Relaxed structures: Cmc21 SrBi2Ta2O9(100) on F-43m BN(100)

2 cells of SrBi2Ta2O9(100) on 10 of BN(100), with [01-1] along [02-1]; the film is strained by +3.5% and +3.2% in the plane and −2.4% along its normal. The learned potential PET-MAD placed the film on the substrate, for up to three pairs of terminations. DFT then relaxed up to 6 Å on each side of the interface, with the rest of the substrate held and the rest of the film rigid, and the same atoms of each slab alone.

The interface (80 B, 16 Bi, 80 N, 72 O, 8 Sr and 16 Ta atoms), relaxed in r2SCAN+rVV10:
272
Lattice="-2.5531 7.6592 0 -7.6592 -2.5531 0 0 0 53.76" pbc="T T F"
N -5.109 -1.272 7.187
N -7.662 1.281 7.187
N -2.555 1.281 7.187
N -5.109 3.834 7.187
N -2.556 6.387 7.187
B -6.102 -1.276 8.14
B -4.116 -1.275 8.14
B -8.655 1.277 8.14
B -6.669 1.278 8.14
B -3.549 1.277 8.14
B -1.563 1.278 8.14
B -9.222 3.831 8.14
B -6.102 3.83 8.14
B -4.116 3.831 8.14
B -3.549 6.383 8.14
N -6.384 0 8.966
N -3.83 0 8.966
N -1.278 0 8.966
N -8.937 2.553 8.966
N -6.383 2.553 8.966
N -3.831 2.553 8.966
N -1.277 2.553 8.966
N -8.936 5.106 8.966
N -6.384 5.106 8.966
N -3.83 5.106 8.966
B -7.659 -2.532 9.889
B -7.659 -0.02 9.89
B -5.106 0.021 9.889
B -2.553 -0.02 9.89
B -5.106 2.533 9.89
B -7.659 2.574 9.889
B -2.553 2.574 9.889
B -7.659 5.086 9.89
B -5.106 5.127 9.889
B -2.553 5.086 9.89
N -7.66 -1.277 10.78
N -5.107 -1.276 10.77
N -7.66 1.277 10.77
N -5.107 1.276 10.78
N -2.554 1.277 10.77
N -7.66 3.829 10.78
N -5.107 3.83 10.77
N -2.554 3.829 10.78
N -5.107 6.383 10.78
N -2.554 6.383 10.77
B -6.383 -1.276 11.68
B -3.83 -1.276 11.68
B -6.383 1.276 11.68
B -3.83 1.276 11.68
B -1.276 1.277 11.68
B -8.936 3.83 11.68
B -6.383 3.83 11.68
B -3.83 3.83 11.68
B -1.276 3.83 11.68
B -3.83 6.383 11.68
N -6.383 0 12.582
N -3.83 0 12.582
N -1.276 0 12.582
N -8.936 2.553 12.582
N -6.383 2.553 12.582
N -3.83 2.553 12.582
N -1.276 2.553 12.582
N -8.936 5.106 12.582
N -6.383 5.106 12.582
N -3.83 5.106 12.582
B -7.659 0 13.485
B -5.106 0 13.485
B -2.553 0 13.485
B 0 0 13.485
B -7.659 2.553 13.485
B -5.106 2.553 13.485
B -2.553 2.553 13.485
B -7.659 5.106 13.485
B -5.106 5.106 13.485
B -2.553 5.106 13.485
N -7.659 -1.276 14.387
N -5.106 -1.276 14.387
N -7.659 1.276 14.387
N -5.106 1.277 14.387
N -2.553 1.276 14.387
N -7.659 3.83 14.387
N -5.106 3.83 14.387
N -2.553 3.83 14.387
N -5.106 6.383 14.387
N -2.553 6.383 14.387
B -6.383 -1.276 15.29
B -3.83 -1.276 15.29
B -6.383 1.276 15.29
B -3.83 1.276 15.29
B -1.276 1.277 15.29
B -8.936 3.83 15.29
B -6.383 3.83 15.29
B -3.83 3.83 15.29
B -1.276 3.83 15.29
B -3.83 6.383 15.29
N -6.383 0 16.193
N -3.83 0 16.193
N -1.276 0 16.193
N -8.936 2.553 16.193
N -6.383 2.553 16.193
N -3.83 2.553 16.193
N -1.276 2.553 16.193
N -8.936 5.106 16.193
N -6.383 5.106 16.193
N -3.83 5.106 16.193
B -7.659 0 17.096
B -5.106 0 17.096
B -2.553 0 17.096
B 0 0 17.096
B -7.659 2.553 17.096
B -5.106 2.553 17.096
B -2.553 2.553 17.096
B -7.659 5.106 17.096
B -5.106 5.106 17.096
B -2.553 5.106 17.096
N -7.659 -1.266 17.994
N -5.1 -1.277 17.996
N -7.665 1.28 18.005
N -5.107 1.269 17.994
N -2.554 1.275 17.999
N -7.659 3.828 18.017
N -5.113 3.822 17.99
N -2.562 3.823 17.991
N -5.096 6.39 17.989
N -2.546 6.387 17.992
B -3.827 -1.262 18.893
B -6.373 -1.244 18.903
B -3.827 1.236 18.897
B -6.388 1.251 18.911
B -1.281 1.318 18.9
B -8.945 3.84 18.925
B -6.374 3.819 18.922
B -3.857 3.788 18.867
B -1.282 3.814 18.907
B -3.802 6.417 18.869
N -6.379 0.004 19.803
N -3.804 -0.028 19.804
N -1.236 0.008 19.807
N -3.869 2.53 19.801
N -8.968 2.566 19.831
N -6.384 2.559 19.843
N -1.306 2.579 19.812
N -8.933 5.114 19.82
N -6.353 5.1 19.802
N -3.828 5.098 19.754
B -2.578 4.818 20.54
B -5.087 5.387 20.527
B -7.63 -2.219 20.574
B -5.131 2.233 20.591
B -5.078 -0.072 20.794
B -2.533 0.005 20.753
B -7.653 0.074 20.78
B -2.607 2.527 20.764
B -7.619 5.127 20.797
B -7.684 2.538 20.855
O -5.045 -1.302 21.538
O -2.575 1.26 21.474
N -7.611 -1.219 21.581
N -5.07 1.242 21.598
O -7.702 1.289 21.56
N -7.627 3.845 21.62
N -2.74 3.886 21.596
N -4.937 6.312 21.576
Bi -3.86 5.089 23.103
Bi -1.178 1.155 23.294
O -2.68 6.901 23.353
Bi -5.755 1.128 23.587
Bi -8.139 4.475 23.567
O -8.529 2.496 24.428
O -4.94 3.106 24.394
O -6.982 -1.089 24.545
O -3.963 0.079 24.457
Ta -3.586 -0.298 26.246
O -1.595 0.453 26.246
O -5.44 5.546 26.197
Ta -7.379 -1.543 26.341
Ta -8.7 2.231 26.282
Ta -4.902 3.488 26.268
O -8.052 0.455 26.433
O -6.744 3.001 26.455
O -9.307 4.289 26.543
O -2.923 4.258 26.467
O -5.405 -0.882 26.705
O -4.218 1.717 26.684
O -7.535 -1.294 28.311
O -3.311 -0.222 28.311
Sr -6.166 0.979 28.312
Sr -2.314 2.246 28.311
O -8.417 2.331 28.311
O -4.982 3.813 28.311
Sr -7.42 4.799 28.311
Sr -3.613 6.085 28.312
O -5.41 -0.908 29.999
O -4.269 1.717 29.995
O -2.857 4.198 29.999
O -9.375 4.27 29.995
Ta -7.434 -1.577 30.345
Ta -3.601 -0.301 30.346
O -7.932 0.479 30.348
O -1.648 0.521 30.34
Ta -8.707 2.252 30.346
O -6.754 3.075 30.34
Ta -4.88 3.529 30.345
O -5.379 5.585 30.348
O -7.03 -1.515 32.176
O -3.792 0.067 32.174
O -8.898 2.62 32.174
O -4.477 3.591 32.176
Bi -2.691 1.992 33.142
Bi -7.797 4.545 33.142
Bi -6.181 0.538 33.153
Bi -3.628 5.644 33.153
O -8.036 0.192 34.314
O -1.84 0.285 34.312
O -6.946 2.838 34.312
O -5.483 5.298 34.314
O -5.484 -1.085 34.4
O -4.396 1.564 34.392
O -2.931 4.021 34.4
O -9.502 4.117 34.392
Bi -7.803 -1.842 35.57
Bi -3.622 -0.736 35.556
Bi -8.728 1.817 35.556
Bi -5.25 3.264 35.57
O -6.343 1.341 36.534
O -1.925 2.317 36.532
O -7.031 4.87 36.532
O -3.789 6.447 36.534
O -5.379 -0.798 38.359
Ta -6.154 0.973 38.363
O -4.202 1.8 38.368
Ta -2.328 2.251 38.364
O -2.826 4.308 38.359
O -9.308 4.353 38.368
Ta -7.434 4.804 38.364
Ta -3.601 6.079 38.363
O -7.963 0.368 38.709
O -1.715 0.44 38.713
O -6.821 2.993 38.713
O -5.41 5.474 38.709
Sr -7.42 -1.584 40.398
Sr -3.613 -0.297 40.398
O -5.864 1.054 40.397
Sr -8.719 2.256 40.398
O -2.429 2.536 40.397
Sr -4.867 3.522 40.398
O -7.535 5.089 40.397
O -3.311 6.16 40.397
O -7.971 0.395 42.01
O -1.694 0.449 42.007
O -6.8 3.002 42.007
O -5.418 5.501 42.01
Ta -6.165 0.983 42.413
O -4.182 1.759 42.45
Ta -2.31 2.248 42.414
O -9.288 4.312 42.45
Ta -7.416 4.801 42.414
Ta -3.612 6.089 42.413
O -5.428 -0.808 42.455
O -2.875 4.298 42.455
O -6.572 1.364 44.218
O -1.765 2.144 44.22
O -6.872 4.697 44.22
O -4.019 6.47 44.218
Bi -7.971 -1.45 45.464
Bi -3.173 -0.655 45.464
Bi -8.28 1.898 45.464
Bi -5.418 3.656 45.464
O -7.832 0.259 46.59
O -1.887 0.476 46.593
O -6.994 3.029 46.593
O -5.279 5.365 46.59

The strained slab of Cmc21 SrBi2Ta2O9(100) alone (16 Bi, 72 O, 8 Sr and 16 Ta atoms), relaxed in r2SCAN+rVV10:
112
Lattice="-2.5531 7.6592 0 -7.6592 -2.5531 0 0 0 38.4" pbc="T T F"
O -5.335 -1.02 6.966
O -4.441 1.724 6.966
O -2.782 4.086 6.966
O -9.547 4.277 6.966
Bi -5.751 0.62 8.088
Bi -2.875 2.373 8.083
Bi -7.981 4.926 8.084
Bi -3.198 5.726 8.088
O -6.888 -1.704 9.339
O -4.047 0.07 9.339
O -9.154 2.623 9.339
O -4.335 3.403 9.339
Ta -7.442 -1.601 11.14
Ta -3.634 -0.314 11.14
O -8.002 0.443 11.096
O -1.662 0.465 11.099
Ta -8.74 2.239 11.14
O -6.769 3.018 11.099
Ta -4.889 3.506 11.14
O -5.449 5.549 11.096
O -5.442 -0.909 11.545
O -4.28 1.702 11.548
O -2.889 4.197 11.545
O -9.387 4.255 11.548
O -7.56 -1.316 13.157
O -3.336 -0.245 13.157
Sr -6.191 0.957 13.158
Sr -2.339 2.223 13.158
O -8.442 2.309 13.157
O -5.008 3.79 13.157
Sr -7.445 4.777 13.158
Sr -3.638 6.063 13.158
O -5.436 -0.93 14.845
O -4.294 1.695 14.841
O -9.4 4.248 14.841
O -2.883 4.176 14.845
Ta -7.459 -1.599 15.191
Ta -3.626 -0.323 15.193
O -7.957 0.457 15.194
O -1.673 0.499 15.186
Ta -8.732 2.23 15.193
O -6.779 3.052 15.186
Ta -4.906 3.507 15.191
O -5.404 5.563 15.194
O -7.056 -1.537 17.022
O -3.817 0.044 17.02
O -8.923 2.598 17.02
O -4.503 3.569 17.022
Bi -6.206 0.516 18
Bi -2.716 1.969 17.988
Bi -7.822 4.522 17.988
Bi -3.653 5.622 18
O -5.509 -1.107 19.246
O -8.061 0.17 19.16
O -1.865 0.263 19.158
O -4.421 1.541 19.238
O -6.972 2.816 19.158
O -2.957 3.999 19.246
O -9.527 4.094 19.238
O -5.508 5.276 19.16
Bi -7.828 -1.864 20.416
Bi -3.647 -0.759 20.402
Bi -8.753 1.794 20.402
Bi -5.275 3.242 20.416
O -6.368 1.319 21.38
O -1.95 2.295 21.378
O -7.056 4.848 21.378
O -3.815 6.425 21.38
O -5.404 -0.82 23.205
Ta -6.179 0.951 23.209
O -4.228 1.777 23.214
Ta -2.353 2.229 23.21
O -9.334 4.33 23.214
O -2.851 4.286 23.205
Ta -7.46 4.782 23.21
Ta -3.626 6.057 23.209
O -7.988 0.346 23.555
O -1.74 0.418 23.559
O -6.847 2.971 23.559
O -5.435 5.452 23.555
Sr -7.445 -1.606 25.244
Sr -3.638 -0.32 25.244
O -5.889 1.032 25.243
Sr -8.744 2.233 25.244
O -2.454 2.514 25.243
Sr -4.892 3.5 25.244
O -7.561 5.067 25.243
O -3.336 6.138 25.243
O -7.996 0.373 26.856
O -1.72 0.427 26.853
O -6.826 2.98 26.853
O -5.443 5.479 26.856
O -5.453 -0.83 27.301
Ta -6.19 0.961 27.259
O -4.207 1.737 27.296
Ta -2.335 2.226 27.26
O -9.313 4.29 27.296
O -2.9 4.276 27.301
Ta -7.441 4.779 27.26
Ta -3.637 6.067 27.259
O -6.597 1.342 29.064
O -1.791 2.122 29.066
O -6.897 4.675 29.066
O -4.044 6.448 29.064
Bi -7.996 -1.472 30.31
Bi -3.199 -0.677 30.31
Bi -8.305 1.876 30.31
Bi -5.443 3.634 30.31
O -7.857 0.237 31.436
O -1.913 0.454 31.439
O -7.019 3.007 31.439
O -5.304 5.343 31.436
